Relaxed surfaces of Ni3SnSb (P-6m2)

Miller indices refer to the conventional cell with roughly a = 4.1 Å, c = 5.2 Å. A slab's termination, or an adsorbate's site, needn't be the most stable one. Unless it was free, the lattice is the bulk crystal's, which may come from another functional.

A (11-20) slab (12 Ni, 4 Sb and 4 Sn atoms), relaxed in RPBE:
20
Lattice="5.1912 0 0 0 7.3634 0 0 0 20.6569" pbc="T T F"
Sn 0 5.1 6.772
Ni 0 2.555 7.149
Sb 2.596 2.31 7.203
Ni 1.297 0.067 7.43
Ni 3.894 0.067 7.43
Ni 0 6.009 9.149
Ni 1.311 3.642 9.246
Ni 3.88 3.642 9.246
Sn 0 1.22 9.323
Sb 2.596 6.076 9.263
Sn 0 4.902 11.334
Sb 2.596 2.394 11.394
Ni 1.311 7.323 11.411
Ni 3.88 7.323 11.411
Ni 0 2.327 11.507
Ni 1.297 3.749 13.227
Ni 3.894 3.749 13.227
Sb 2.596 5.991 13.454
Ni 0 6.237 13.508
Sn 0 1.418 13.885

A (11-20) slab with H added as an adsorbate (1 H, 12 Ni, 4 Sb and 4 Sn atoms), relaxed in RPBE with the first 10 atoms held:
21
Lattice="5.1912 0 0 0 7.3634 0 0 0 20.6569" pbc="T T F"
Sn 0 5.1 5.522
Ni 0 2.555 5.899
Sb 2.596 2.31 5.953
Ni 1.297 0.067 6.18
Ni 3.894 0.067 6.18
Ni 0 6.009 7.899
Ni 1.311 3.642 7.996
Ni 3.88 3.642 7.996
Sb 2.596 6.076 8.013
Sn 0 1.22 8.073
Sn 0 4.879 10.061
Sb 2.596 2.397 10.204
Ni 1.303 7.305 10.162
Ni 3.888 7.305 10.162
Ni 0 2.319 10.265
Ni 1.279 3.786 12.055
Ni 3.912 3.786 12.055
Sb 2.596 6.042 12.149
Ni 0 6.127 12.309
Sn 0 1.338 12.618
H 0 4.534 12.965

A (11-20) slab with H added as an adsorbate (1 H, 12 Ni, 4 Sb and 4 Sn atoms), relaxed in RPBE with the first 10 atoms held:
21
Lattice="5.1912 0 0 0 7.3634 0 0 0 20.6569" pbc="T T F"
Sn 0 5.1 5.522
Ni 0 2.555 5.899
Sb 2.596 2.31 5.953
Ni 1.297 0.067 6.18
Ni 3.894 0.067 6.18
Ni 0 6.009 7.899
Ni 1.311 3.642 7.996
Ni 3.88 3.642 7.996
Sb 2.596 6.076 8.013
Sn 0 1.22 8.073
Sb 2.596 2.387 10.051
Sn 0 4.91 10.116
Ni 1.31 7.335 10.139
Ni 3.881 7.335 10.139
Ni 0 2.367 10.247
Ni 1.333 3.681 12.051
Ni 3.858 3.681 12.051
Sb 2.596 6.035 12.172
Ni 0 6.252 12.26
Sn 0 1.408 12.628
H 2.596 3.16 12.934
